Relaxed structures from a DFT study of CH3 adsorbed on Rh(111) precovered with 6.0 CO per nm²

They can include metastable forms and reference structures, such as a clean host or a free molecule. Learned potentials proposed many of the starting structures, and made any amorphous part.

A slab (C7H3O6Rh64), relaxed in rev-vdW-DF2 with the first 32 atoms held:
80
Lattice="10.7803 0 0 -5.3901 9.336 0 0 0 22.5" pbc="T T F"
Rh 0 1.556 6
Rh 2.695 1.556 6
Rh 5.39 1.556 6
Rh 8.085 1.556 6
Rh -1.347 3.89 6
Rh 1.347 3.89 6
Rh 4.043 3.89 6
Rh 6.738 3.89 6
Rh -2.695 6.224 6
Rh 0 6.224 6
Rh 2.695 6.224 6
Rh 5.39 6.224 6
Rh -4.043 8.558 6
Rh -1.348 8.558 6
Rh 1.348 8.558 6
Rh 4.043 8.558 6
Rh 1.347 0.778 8.2
Rh 4.043 0.778 8.2
Rh 6.738 0.778 8.2
Rh 9.433 0.778 8.2
Rh 0 3.112 8.2
Rh 2.695 3.112 8.2
Rh 5.39 3.112 8.2
Rh 8.085 3.112 8.2
Rh -1.347 5.446 8.2
Rh 1.347 5.446 8.2
Rh 4.043 5.446 8.2
Rh 6.738 5.446 8.2
Rh -2.695 7.78 8.2
Rh 0 7.78 8.2
Rh 2.695 7.78 8.2
Rh 5.39 7.78 8.2
Rh 5.397 0.005 10.365
Rh 8.075 0.004 10.366
Rh 1.343 2.345 10.359
Rh 4.037 2.342 10.362
Rh 6.731 2.35 10.389
Rh 9.428 2.341 10.367
Rh -0.002 4.671 10.373
Rh 2.694 4.669 10.37
Rh 5.395 4.659 10.367
Rh 8.078 4.658 10.365
Rh -1.353 7.006 10.367
Rh 1.343 7.01 10.368
Rh 4.037 7.004 10.37
Rh 6.733 7.005 10.355
Rh -2.693 9.333 10.353
Rh 5.387 9.332 10.354
Rh -4.052 8.6 12.51
Rh 0.011 1.542 12.584
Rh 2.667 1.547 12.582
Rh -1.375 3.878 12.578
Rh 1.338 3.915 12.574
Rh 4.048 3.877 12.581
Rh 6.724 3.972 12.636
Rh -2.712 6.221 12.576
Rh 5.388 6.221 12.587
Rh 4.055 8.55 12.585
Rh -1.381 8.555 12.59
Rh 1.333 8.608 12.573
Rh 5.38 1.558 12.662
Rh 8.076 1.552 12.655
Rh -0.004 6.23 12.665
Rh 2.676 6.229 12.656
C -1.312 2.336 13.995
C 3.992 2.335 14.003
C -1.371 7.032 14.001
C 4.047 7.033 13.999
C 6.735 0.73 14.069
C 1.336 5.431 14.073
C 6.713 4.269 14.723
H 5.82 4.826 15.035
H 7.622 4.799 15.034
H 6.697 3.256 15.145
O 6.731 0.641 15.245
O -1.224 2.403 15.173
O 3.9 2.401 15.18
O 1.338 5.307 15.244
O -1.491 7.064 15.178
O 4.153 7.066 15.178

A slab (C7H3O6Rh64), relaxed in rev-vdW-DF2 with the first 32 atoms held:
80
Lattice="10.7803 0 0 -5.3901 9.336 0 0 0 22.5" pbc="T T F"
Rh 0 1.556 6
Rh 2.695 1.556 6
Rh 5.39 1.556 6
Rh 8.085 1.556 6
Rh -1.347 3.89 6
Rh 1.347 3.89 6
Rh 4.043 3.89 6
Rh 6.738 3.89 6
Rh -2.695 6.224 6
Rh 0 6.224 6
Rh 2.695 6.224 6
Rh 5.39 6.224 6
Rh -4.043 8.558 6
Rh -1.348 8.558 6
Rh 1.348 8.558 6
Rh 4.043 8.558 6
Rh 1.347 0.778 8.2
Rh 4.043 0.778 8.2
Rh 6.738 0.778 8.2
Rh 9.433 0.778 8.2
Rh 0 3.112 8.2
Rh 2.695 3.112 8.2
Rh 5.39 3.112 8.2
Rh 8.085 3.112 8.2
Rh -1.347 5.446 8.2
Rh 1.347 5.446 8.2
Rh 4.043 5.446 8.2
Rh 6.738 5.446 8.2
Rh -2.695 7.78 8.2
Rh 0 7.78 8.2
Rh 2.695 7.78 8.2
Rh 5.39 7.78 8.2
Rh -1.354 7.006 10.346
Rh 2.685 0.004 10.367
Rh 5.387 0.001 10.359
Rh 8.082 0.001 10.367
Rh 10.774 0.004 10.366
Rh 1.334 2.337 10.367
Rh 4.035 2.349 10.393
Rh 6.738 2.33 10.366
Rh -1.351 2.35 10.386
Rh -0.002 4.661 10.366
Rh 2.691 4.664 10.355
Rh 5.383 4.678 10.366
Rh 8.087 4.661 10.363
Rh 1.345 7.003 10.365
Rh 4.038 7.023 10.39
Rh 6.732 7 10.362
Rh -2.718 6.244 12.517
Rh -4.068 8.5 12.515
Rh -0.009 1.548 12.588
Rh 8.074 1.546 12.592
Rh 1.343 3.879 12.581
Rh 4.034 3.95 12.561
Rh 6.734 3.888 12.566
Rh -0.05 6.232 12.581
Rh 2.662 6.221 12.562
Rh 5.385 6.194 12.621
Rh 1.335 8.547 12.582
Rh -1.396 8.566 12.581
Rh 2.689 1.547 12.669
Rh 5.368 1.537 12.65
Rh -1.358 3.925 12.681
Rh 4.055 8.58 12.688
C 1.294 6.987 13.944
C 1.348 2.338 14.005
C 6.726 2.316 13.986
C 4.023 0.738 14.07
C 4.705 5.247 14.406
C -1.368 4.218 14.506
H 4.207 4.22 14.508
C 4.129 8.855 14.512
H 4.028 5.935 14.931
H 5.652 5.12 14.956
O 1.327 6.976 15.132
O 4.035 0.625 15.245
O 1.243 2.403 15.185
O 6.802 2.412 15.167
O -1.376 4.386 15.645
O 4.173 8.989 15.655

A slab (C7H3O6Rh64), relaxed in rev-vdW-DF2 with the first 32 atoms held:
80
Lattice="10.7803 0 0 -5.3901 9.336 0 0 0 22.5" pbc="T T F"
Rh 0 1.556 6
Rh 2.695 1.556 6
Rh 5.39 1.556 6
Rh 8.085 1.556 6
Rh -1.347 3.89 6
Rh 1.347 3.89 6
Rh 4.043 3.89 6
Rh 6.738 3.89 6
Rh -2.695 6.224 6
Rh 0 6.224 6
Rh 2.695 6.224 6
Rh 5.39 6.224 6
Rh -4.043 8.558 6
Rh -1.348 8.558 6
Rh 1.348 8.558 6
Rh 4.043 8.558 6
Rh 1.347 0.778 8.2
Rh 4.043 0.778 8.2
Rh 6.738 0.778 8.2
Rh 9.433 0.778 8.2
Rh 0 3.112 8.2
Rh 2.695 3.112 8.2
Rh 5.39 3.112 8.2
Rh 8.085 3.112 8.2
Rh -1.347 5.446 8.2
Rh 1.347 5.446 8.2
Rh 4.043 5.446 8.2
Rh 6.738 5.446 8.2
Rh -2.695 7.78 8.2
Rh 0 7.78 8.2
Rh 2.695 7.78 8.2
Rh 5.39 7.78 8.2
Rh 1.341 2.326 10.35
Rh 4.036 2.327 10.348
Rh 2.683 0.002 10.367
Rh 8.093 0.001 10.373
Rh 10.768 0.004 10.374
Rh 6.739 2.33 10.371
Rh 9.423 2.331 10.368
Rh -0.011 4.673 10.367
Rh 2.688 4.688 10.387
Rh 5.385 4.675 10.363
Rh 8.079 4.671 10.369
Rh -4.038 7.002 10.361
Rh -1.357 7.001 10.362
Rh 1.344 6.997 10.357
Rh 4.047 7.007 10.372
Rh 0.004 9.334 10.365
Rh 2.673 1.62 12.511
Rh 0.004 1.526 12.578
Rh 5.341 1.544 12.584
Rh 8.072 1.575 12.578
Rh 1.35 3.869 12.586
Rh 4.026 3.86 12.585
Rh -0.003 6.204 12.578
Rh 5.391 6.193 12.575
Rh -2.708 6.27 12.567
Rh 2.69 6.253 12.566
Rh 1.317 8.568 12.557
Rh -1.361 3.882 12.658
Rh 6.738 3.878 12.663
Rh 4.008 8.52 12.704
Rh -4.053 8.554 12.678
Rh -1.372 8.557 12.666
C 5.39 0.015 14.001
C 5.369 4.648 13.998
C 0.015 4.676 13.999
C 0.046 0.087 14.053
C 8.091 3.083 14.076
C -2.692 7.758 14.083
C 3.279 7.447 14.434
H 2.665 6.467 14.47
H 4.178 7.205 15.014
H 2.644 8.166 14.973
O 5.519 0.057 15.177
O 0.027 0.201 15.23
O 8.086 2.963 15.248
O 0.123 4.743 15.176
O 5.261 4.726 15.175
O -2.697 7.628 15.255

A slab (C7H3O6Rh64), relaxed in rev-vdW-DF2 with the first 32 atoms held:
80
Lattice="10.7803 0 0 -5.3901 9.336 0 0 0 22.5" pbc="T T F"
Rh 0 1.556 6
Rh 2.695 1.556 6
Rh 5.39 1.556 6
Rh 8.085 1.556 6
Rh -1.347 3.89 6
Rh 1.347 3.89 6
Rh 4.043 3.89 6
Rh 6.738 3.89 6
Rh -2.695 6.224 6
Rh 0 6.224 6
Rh 2.695 6.224 6
Rh 5.39 6.224 6
Rh -4.043 8.558 6
Rh -1.348 8.558 6
Rh 1.348 8.558 6
Rh 4.043 8.558 6
Rh 1.347 0.778 8.2
Rh 4.043 0.778 8.2
Rh 6.738 0.778 8.2
Rh 9.433 0.778 8.2
Rh 0 3.112 8.2
Rh 2.695 3.112 8.2
Rh 5.39 3.112 8.2
Rh 8.085 3.112 8.2
Rh -1.347 5.446 8.2
Rh 1.347 5.446 8.2
Rh 4.043 5.446 8.2
Rh 6.738 5.446 8.2
Rh -2.695 7.78 8.2
Rh 0 7.78 8.2
Rh 2.695 7.78 8.2
Rh 5.39 7.78 8.2
Rh 8.075 0.006 10.343
Rh -0.001 0.001 10.359
Rh 2.696 0.021 10.373
Rh 5.385 0.004 10.369
Rh -1.349 2.346 10.364
Rh 1.345 2.348 10.362
Rh 4.034 2.335 10.368
Rh 6.732 2.342 10.364
Rh -2.701 4.691 10.393
Rh -0.002 4.675 10.366
Rh 2.693 4.683 10.375
Rh 5.379 4.668 10.363
Rh -4.039 7.002 10.369
Rh -1.347 7.002 10.369
Rh 1.346 6.994 10.374
Rh 4.031 6.992 10.37
Rh -0.002 1.519 12.517
Rh -4.078 8.577 12.523
Rh 4.033 8.578 12.513
Rh 5.372 1.557 12.58
Rh 8.111 1.566 12.58
Rh 1.35 3.9 12.589
Rh 4.028 3.896 12.584
Rh -0.007 6.22 12.576
Rh 2.687 6.279 12.626
Rh 5.371 6.252 12.584
Rh -1.364 8.559 12.587
Rh 1.368 8.563 12.582
Rh 2.659 1.581 12.691
Rh -1.357 3.878 12.653
Rh 6.736 3.884 12.655
Rh -2.712 6.296 12.687
C 0.012 9.335 13.94
C 0.017 4.657 13.995
C 5.369 4.662 13.99
C 8.064 3.061 14.063
C 2.528 1.763 14.524
C -2.706 6.593 14.511
C 2.691 6.621 14.696
H 1.761 7.104 15.023
H 3.562 7.23 14.979
H 2.775 5.616 15.132
O 0.01 9.327 15.129
O 8.066 2.962 15.239
O 0.092 4.724 15.176
O 5.284 4.732 15.17
O 2.457 1.866 15.669
O -2.702 6.749 15.652

A slab (C7H3O6Rh64), relaxed in rev-vdW-DF2 with the first 32 atoms held:
80
Lattice="10.7803 0 0 -5.3901 9.336 0 0 0 22.5" pbc="T T F"
Rh 0 1.556 6
Rh 2.695 1.556 6
Rh 5.39 1.556 6
Rh 8.085 1.556 6
Rh -1.347 3.89 6
Rh 1.347 3.89 6
Rh 4.043 3.89 6
Rh 6.738 3.89 6
Rh -2.695 6.224 6
Rh 0 6.224 6
Rh 2.695 6.224 6
Rh 5.39 6.224 6
Rh -4.043 8.558 6
Rh -1.348 8.558 6
Rh 1.348 8.558 6
Rh 4.043 8.558 6
Rh 1.347 0.778 8.2
Rh 4.043 0.778 8.2
Rh 6.738 0.778 8.2
Rh 9.433 0.778 8.2
Rh 0 3.112 8.2
Rh 2.695 3.112 8.2
Rh 5.39 3.112 8.2
Rh 8.085 3.112 8.2
Rh -1.347 5.446 8.2
Rh 1.347 5.446 8.2
Rh 4.043 5.446 8.2
Rh 6.738 5.446 8.2
Rh -2.695 7.78 8.2
Rh 0 7.78 8.2
Rh 2.695 7.78 8.2
Rh 5.39 7.78 8.2
Rh 8.08 0.009 10.348
Rh 2.689 0.031 10.384
Rh 5.388 0.006 10.369
Rh 10.772 0.007 10.369
Rh -1.349 2.338 10.362
Rh 1.347 2.339 10.365
Rh 4.038 2.337 10.364
Rh 6.736 2.337 10.365
Rh 0.004 4.668 10.367
Rh 2.692 4.683 10.379
Rh 5.377 4.669 10.367
Rh 8.079 4.675 10.367
Rh -1.35 7.002 10.356
Rh 1.352 6.993 10.372
Rh 4.036 6.994 10.369
Rh 6.736 7.003 10.353
Rh -2.712 6.294 12.513
Rh -0.002 1.549 12.589
Rh 5.372 1.552 12.583
Rh 8.078 1.584 12.564
Rh 1.338 3.899 12.591
Rh 4.03 3.898 12.586
Rh -0.027 6.221 12.579
Rh 5.392 6.222 12.583
Rh 2.684 6.273 12.629
Rh -4.037 8.539 12.592
Rh -1.371 8.537 12.591
Rh 1.359 8.554 12.584
Rh 4.011 8.554 12.574
Rh 2.686 1.595 12.677
Rh -1.37 3.893 12.658
Rh 6.738 3.894 12.67
C 0.008 9.329 13.946
C 5.361 9.321 13.947
C -0.018 4.673 14.004
C 5.388 4.676 14.008
C 8.073 3.081 14.072
C 2.667 1.904 14.503
C 2.671 6.547 14.711
H 1.768 7.084 15.029
H 3.573 7.083 15.034
H 2.67 5.522 15.108
O 0.01 9.321 15.134
O 5.351 9.309 15.134
O 8.078 2.95 15.244
O 0.075 4.729 15.183
O 5.283 4.726 15.186
O 2.659 2.071 15.641
